Relaxed point defects in TaNb3C4 (Cmmm)

Each is one defect in a periodic cell, named by the atoms that it adds and removes. Nearby atoms may have rearranged, and its site needn't be the most stable one. Unless it was free, the lattice is the bulk crystal's, which may come from another functional.

Li in place of one Ta atom (C36LiNb27Ta8), relaxed in r2SCAN:
72
Lattice="0 8.9537 -3.1667 0 0 -9.5 -9.4959 4.4769 0" pbc="T T T"
Nb -1.552 6.76 -11.114
C -7.899 8.954 -11.087
C -4.769 8.954 -11.086
C -1.599 8.958 -11.056
Nb -7.943 11.237 -11.111
C -3.165 2.251 -9.499
C -0.002 2.269 -9.499
Nb -6.383 4.475 -9.499
Ta -3.16 4.488 -9.507
C -6.334 6.725 -9.505
C -3.165 6.705 -9.5
C -0.004 6.751 -9.499
Nb -3.214 8.948 -9.471
Ta -0.001 8.948 -9.546
Nb -9.488 9.009 -9.506
Ta -6.345 8.966 -9.494
C -6.337 11.182 -9.507
Nb -4.754 2.243 -7.904
Nb -1.554 2.205 -7.948
C -7.899 4.481 -7.89
C -4.725 4.475 -7.921
C -1.597 4.476 -7.921
Nb -7.937 6.68 -7.944
Nb -4.768 6.707 -7.907
Nb -1.593 6.728 -7.914
C -4.797 8.949 -7.918
C -7.91 8.954 -7.917
C -1.567 8.952 -7.918
Nb -7.902 11.207 -7.92
Nb -3.209 8.96 -6.363
C -3.158 2.247 -6.34
C -0.001 2.222 -6.332
Nb -6.287 4.47 -6.303
Ta -3.154 4.476 -6.32
Nb 0 4.477 -6.333
C -6.338 6.725 -6.329
C -3.157 6.705 -6.338
C 0.001 6.731 -6.334
Ta -6.342 8.955 -6.347
C -6.338 11.183 -6.326
Nb -7.902 6.703 -4.753
Nb -4.728 6.723 -4.76
C -1.597 8.95 -4.777
Nb -4.742 11.188 -4.763
Nb -4.748 2.238 -4.75
Nb -1.594 2.224 -4.746
C -7.929 4.478 -4.749
C -4.699 4.481 -4.748
C -1.586 4.477 -4.749
Nb -1.559 6.751 -4.723
C -7.899 8.954 -4.746
C -4.771 8.956 -4.745
Nb -7.942 11.226 -4.719
C -3.159 2.248 -3.16
Nb -0.008 4.422 -3.161
Nb -6.282 4.482 -3.196
Ta -3.151 4.465 -3.173
C -9.492 6.68 -3.168
C -6.331 6.726 -3.166
C -3.162 6.706 -3.161
Ta -6.336 8.943 -3.159
Nb -3.113 8.955 -3.167
C -9.494 11.161 -3.168
C -6.331 11.179 -3.167
Ta -9.495 4.483 -3.121
Nb -1.553 2.193 -1.556
C -7.897 4.472 -1.611
C -4.727 4.476 -1.581
C -1.597 4.477 -1.579
Nb -7.944 6.671 -1.552
Nb -4.748 6.715 -1.583
Li 0 0 0

Li in place of one Nb atom (C36LiNb26Ta9), relaxed in r2SCAN:
72
Lattice="0 8.9537 -3.1667 0 0 -9.5 -9.4959 4.4769 0" pbc="T T T"
Nb -1.565 6.705 -11.089
C -7.889 8.932 -11.083
C -4.764 8.954 -11.081
C -1.561 8.958 -11.078
Nb -7.918 11.137 -11.077
Nb -4.748 11.18 -11.073
C -0.017 2.226 -9.517
C -3.166 2.255 -9.495
Ta -9.467 4.512 -9.473
Nb -6.352 4.503 -9.47
Ta -3.157 4.477 -9.505
C -6.304 6.725 -9.518
C -3.16 6.705 -9.497
Nb -9.469 8.918 -9.474
Ta -6.359 8.916 -9.468
Nb -3.163 8.955 -9.499
C -9.49 11.208 -9.496
C -6.33 11.181 -9.501
Nb -1.528 2.243 -7.917
C -7.924 4.453 -7.916
C -4.727 4.477 -7.916
C -1.597 4.48 -7.915
Li -7.908 6.717 -7.914
Nb -4.795 6.713 -7.914
Nb -1.577 6.734 -7.923
C -7.896 8.982 -7.914
C -4.762 8.953 -7.92
C -1.559 8.958 -7.916
Nb -7.902 11.25 -7.921
Ta -9.461 4.52 -6.364
Nb -6.352 4.514 -6.358
Nb -9.469 8.929 -6.361
Ta -6.352 8.925 -6.358
C -0.019 2.233 -6.313
C -3.163 2.253 -6.334
Ta -3.166 4.481 -6.325
C -6.306 6.732 -6.313
C -3.158 6.703 -6.336
Nb -3.181 8.951 -6.32
C -9.489 11.208 -6.336
C -6.341 11.179 -6.333
C -4.73 4.484 -4.754
C -1.592 4.474 -4.755
Nb -7.911 6.707 -4.792
C -1.554 8.96 -4.752
Nb -4.755 11.191 -4.763
Nb -1.623 2.231 -4.727
Nb -4.758 2.254 -4.74
C -7.931 4.502 -4.748
Nb -4.706 6.712 -4.725
Nb -1.568 6.722 -4.734
C -7.893 8.952 -4.747
C -4.77 8.952 -4.745
Nb -7.91 11.194 -4.749
Ta -0.007 0.011 -3.159
C 0.001 2.227 -3.166
C -3.191 2.251 -3.168
Nb -6.319 4.485 -3.169
Ta -3.161 4.48 -3.165
Nb -0.005 4.472 -3.162
C -6.324 6.731 -3.164
C -3.133 6.706 -3.163
Ta -6.315 8.947 -3.171
Nb -3.143 8.96 -3.177
C -9.479 11.209 -3.164
C -6.33 11.181 -3.161
Nb -1.618 2.245 -1.608
C -7.926 4.483 -1.583
C -4.732 4.484 -1.576
C -1.593 4.474 -1.577
Nb -4.701 6.726 -1.604
Nb -7.909 6.728 -1.539

Li in place of one C atom (C35LiNb27Ta9), relaxed in r2SCAN:
72
Lattice="0 8.9537 -3.1667 0 0 -9.5 -9.4959 4.4769 0" pbc="T T T"
Nb -4.745 6.713 -11.072
Nb -1.598 6.716 -11.088
C -7.893 8.953 -11.085
C -4.767 8.953 -11.083
C -1.567 8.952 -11.084
Nb -7.898 11.192 -11.078
Nb -4.751 11.192 -11.092
C -3.165 2.249 -9.497
Ta -3.142 4.448 -9.5
Nb -6.346 4.503 -9.499
C -6.331 6.727 -9.503
C -3.167 6.7 -9.496
Li -9.494 6.763 -9.501
C -0.004 6.758 -9.496
Ta -6.368 8.926 -9.491
Nb -3.175 8.953 -9.514
Nb -9.494 9.128 -9.504
C -6.321 11.174 -9.497
C -7.93 4.473 -7.921
C -4.727 4.478 -7.924
C -1.602 4.477 -7.915
Nb -4.755 6.707 -7.93
Nb -1.573 6.711 -7.895
C -1.561 8.946 -7.918
C -7.899 8.952 -7.914
C -4.763 8.953 -7.922
Nb -7.909 11.192 -7.911
Nb -4.733 11.182 -7.919
Nb -1.696 2.24 -7.81
Nb -7.797 6.711 -7.812
Ta -9.492 4.481 -6.351
Nb -9.492 8.932 -6.362
C -0.003 2.22 -6.339
C -3.178 2.252 -6.317
Nb -6.334 4.472 -6.334
Ta -3.167 4.484 -6.334
C -6.317 6.73 -6.316
C -3.172 6.702 -6.334
C 0 6.727 -6.333
Nb -3.163 8.947 -6.321
Ta -6.331 8.961 -6.342
C -6.324 11.179 -6.333
C -1.592 4.483 -4.752
Nb -7.929 6.714 -4.757
Nb -1.586 6.717 -4.755
C -1.558 8.951 -4.75
Nb -7.924 11.196 -4.772
Nb -1.567 2.238 -4.746
C -7.942 4.47 -4.747
C -4.729 4.476 -4.75
Nb -4.762 6.724 -4.749
C -7.899 8.961 -4.748
C -4.77 8.953 -4.745
C -3.179 2.251 -3.185
Nb -6.332 4.469 -3.168
Ta -3.165 4.484 -3.163
C -9.494 6.706 -3.161
C -6.317 6.728 -3.184
C -3.175 6.705 -3.17
Ta -0.003 8.797 -3.163
Ta -6.322 8.957 -3.155
Nb -3.132 8.978 -3.18
C -9.492 11.175 -3.17
C -6.33 11.18 -3.17
Ta -0.003 0.019 -3.145
Nb -0.004 4.469 -3.14
Nb -1.701 2.227 -1.688
Nb -7.798 6.7 -1.69
Nb -4.743 2.241 -1.57
C -7.93 4.472 -1.582
C -4.731 4.474 -1.575
C -1.602 4.478 -1.582
